Relaxed crystal structures

CaPt3O6 (C2/m), relaxed in r2SCAN:
{"group": "C2/m", "cell": {"a": 5.748, "b": 9.305, "c": 6.222, "beta": 119.95}, "sites": [["Ca", "2c", 0, 0, 0.5], ["Pt", "2a", 0, 0, 0], ["Pt", "4g", 0, 0.3337, 0], ["O", "4i", 0.5323, 0, 0.2172], ["O", "8j", 0.9168, 0.1612, 0.1699]]}
